Relaxed structures: Pnma CaTiO3(001) on Fm-3m CaF2(110)

1 cell of CaTiO3(001) on 2 of CaF2(110), with [100] along [001]; the film is strained by +0.7% and −0.3% in the plane and +0.0% along its normal. The learned potential PET-MAD placed the film on the substrate, for up to three pairs of terminations. DFT then relaxed up to 6 Å on each side of the interface, with the rest of the substrate held and the rest of the film rigid, and the same atoms of each slab alone.

The interface (34 Ca, 40 F, 42 O and 14 Ti atoms), relaxed in r2SCAN+rVV10:
130
Lattice="0 5.4269 0 -7.6747 0 0 0 0 50.4" pbc="T T F"
F -7.672 1.426 6.561
F -3.835 1.426 6.561
F -7.671 4 6.569
F -3.834 4 6.569
Ca -5.753 2.713 6.749
Ca -1.916 2.713 6.749
Ca -7.673 0 8.42
Ca -3.836 0 8.42
F -5.754 1.349 8.524
F -1.917 1.349 8.524
F -5.754 4.078 8.525
F -1.916 4.078 8.525
F -7.673 1.355 10.407
F -3.836 1.355 10.407
Ca -5.755 2.713 10.443
Ca -1.918 2.713 10.443
F -7.674 4.071 10.408
F -3.836 4.071 10.408
Ca -3.837 0 12.337
Ca 0 0 12.337
F -5.756 1.357 12.337
F -1.919 1.357 12.337
F -5.756 4.07 12.337
F -1.919 4.07 12.337
F -3.837 1.357 14.256
F 0 1.357 14.256
Ca -5.756 2.713 14.256
Ca -1.919 2.713 14.256
F -3.837 4.07 14.256
F 0 4.07 14.256
Ca -3.837 0 16.174
Ca 0 0 16.174
F -5.756 1.357 16.174
F -1.919 1.357 16.174
F -5.756 4.07 16.174
F -1.919 4.07 16.174
F -3.837 1.357 18.093
F 0 1.357 18.093
Ca -5.756 2.713 18.093
Ca -1.919 2.713 18.093
F -3.837 4.07 18.093
F 0 4.07 18.093
Ca -3.838 0.011 19.99
Ca 0 0.011 19.99
F -5.756 1.363 19.994
F -1.919 1.361 20.001
F -5.756 4.076 20.033
F -1.919 4.074 20.032
F -7.664 1.408 21.841
F -3.849 1.408 21.841
Ca -5.757 2.728 21.979
Ca -1.92 2.715 21.976
F -3.838 4.08 21.963
F -0.002 4.08 21.962
Ca -7.65 0.062 23.715
Ca -3.864 0.063 23.715
F -5.757 1.306 23.721
F -1.92 1.253 23.678
F -1.921 4.068 24.149
F -5.758 4.064 24.164
O -7.616 0.086 25.971
O -3.903 0.086 25.971
Ca -1.923 4.29 26.459
O -1.923 1.879 26.646
Ca -5.76 4.266 26.7
Ti -3.801 1.543 27.023
Ti -0.051 1.542 27.022
O -5.76 1.898 27.067
O -3.645 3.431 27.885
O -0.2 3.43 27.883
O -3.629 0.731 28.601
O -0.221 0.73 28.6
O -5.761 4.566 29.133
Ti -7.662 4.369 29.502
Ti -3.854 4.369 29.504
Ca -5.761 1.464 29.623
Ca -1.924 1.956 29.56
O -1.924 4.324 29.901
O -7.387 2.854 30.632
O -4.135 2.853 30.631
O -7.375 0.128 31.124
O -4.148 0.128 31.127
O -1.922 1.586 31.813
Ti -3.842 1.691 32.214
Ti -0.004 1.69 32.214
Ca -5.765 4.188 32.17
Ca -1.92 4.621 32.258
O -5.762 1.792 32.613
O -3.544 3.271 33.329
O -0.306 3.261 33.335
O -0.301 0.548 33.772
O -3.542 0.556 33.776
O -5.762 4.502 34.495
Ca -5.763 1.474 34.939
Ca -1.918 1.907 34.851
Ti -3.842 4.404 34.894
Ti -0.005 4.403 34.895
O -1.922 4.303 35.294
O -7.382 2.831 36.016
O -4.141 2.825 36.011
O -7.383 0.119 36.451
O -4.146 0.113 36.456
O -1.922 1.586 37.173
Ca -5.765 4.188 37.53
Ti -3.842 1.691 37.574
Ti -0.004 1.69 37.574
Ca -1.92 4.621 37.619
O -5.762 1.792 37.974
O -3.544 3.271 38.69
O -0.306 3.261 38.696
O -0.31 0.546 39.134
O -3.539 0.553 39.137
O -5.762 4.516 39.878
Ca -1.92 1.926 40.207
Ca -5.76 1.491 40.258
Ti -3.834 4.474 40.281
Ti -0.002 4.472 40.282
O -1.925 4.258 40.644
O -7.436 2.726 41.278
O -4.086 2.727 41.276
O -7.482 0.043 41.844
O -4.04 0.045 41.845
O -1.923 1.522 42.88
Ti -7.632 1.958 42.906
Ti -3.888 1.957 42.903
Ca -1.923 4.585 42.927
Ca -5.759 4.545 43.133
O -5.761 1.504 43.335
O -3.778 3.442 43.836
O -0.065 3.445 43.836

The strained slab of Pnma CaTiO3(001) alone (14 Ca, 42 O and 14 Ti atoms), relaxed in r2SCAN+rVV10:
70
Lattice="0 5.4269 0 -7.6747 0 0 0 0 32" pbc="T T F"
O -7.619 0.002 7.059
O -3.906 0.002 7.059
O -1.926 1.938 7.576
Ca -1.926 4.324 7.766
Ti -3.798 1.483 7.996
Ti -0.054 1.483 7.995
O -5.763 1.905 8.028
Ca -5.763 4.278 7.977
O -3.655 3.393 9.043
O -0.196 3.393 9.043
O -3.599 0.707 9.62
O -0.253 0.707 9.62
O -5.763 4.606 10.257
Ca -1.926 1.952 10.635
Ti -3.848 4.388 10.621
Ti -0.002 4.388 10.619
Ca -5.763 1.506 10.685
O -1.926 4.344 11.008
O -7.376 2.875 11.744
O -4.15 2.874 11.743
O -7.386 0.159 12.215
O -4.141 0.16 12.216
O -1.924 1.615 12.914
Ti -3.844 1.72 13.315
Ti -0.006 1.719 13.315
Ca -5.767 4.217 13.271
Ca -1.922 4.65 13.36
O -5.764 1.821 13.715
O -3.546 3.3 14.431
O -0.308 3.291 14.437
O -3.544 0.586 14.878
O -0.303 0.577 14.874
O -5.764 4.531 15.596
Ca -5.765 1.503 16.04
Ca -1.92 1.936 15.953
Ti -3.844 4.433 15.996
Ti -0.006 4.433 15.997
O -1.924 4.332 16.396
O -7.384 2.86 17.117
O -4.143 2.854 17.113
O -7.385 0.148 17.553
O -4.147 0.142 17.558
O -1.924 1.615 18.275
Ca -5.767 4.217 18.632
Ti -3.844 1.72 18.676
Ti -0.006 1.719 18.676
Ca -1.922 4.65 18.721
O -5.764 1.821 19.075
O -3.546 3.3 19.792
O -0.308 3.291 19.798
O -3.541 0.582 20.239
O -0.312 0.575 20.236
O -5.764 4.545 20.98
Ca -1.922 1.955 21.309
Ca -5.762 1.52 21.359
Ti -3.836 4.503 21.382
Ti -0.004 4.501 21.383
O -1.927 4.287 21.746
O -7.438 2.755 22.379
O -4.088 2.756 22.378
O -7.484 0.072 22.945
O -4.042 0.074 22.947
O -1.925 1.551 23.982
Ti -7.634 1.987 24.007
Ti -3.89 1.986 24.005
Ca -1.924 4.614 24.029
Ca -5.761 4.574 24.234
O -5.763 1.533 24.437
O -3.78 3.471 24.937
O -0.067 3.474 24.938
